Relaxed structures from a DFT study of gaseous LiCl; name: lithium chloride

They can include metastable forms and fragments. An ion may have rearranged or come apart. Learned potentials proposed many of the starting structures.

The neutral form of LiCl (1 Cl and 1 Li atoms, singlet), relaxed in ωB97X-D3(BJ):
2
pbc="F F F"
Li 0.63 0.779 0.124
Cl -0.63 -0.779 -0.124

The cation of LiCl (1 Cl and 1 Li atoms, charge +1, doublet), relaxed in ωB97X-D3(BJ):
2
pbc="F F F"
Li 0.72 0.936 0.13
Cl -0.72 -0.936 -0.13

The anion of LiCl (1 Cl and 1 Li atoms, charge -1, doublet), relaxed in ωB97X-D3(BJ):
2
pbc="F F F"
Li 0.645 0.837 0.116
Cl -0.645 -0.837 -0.116
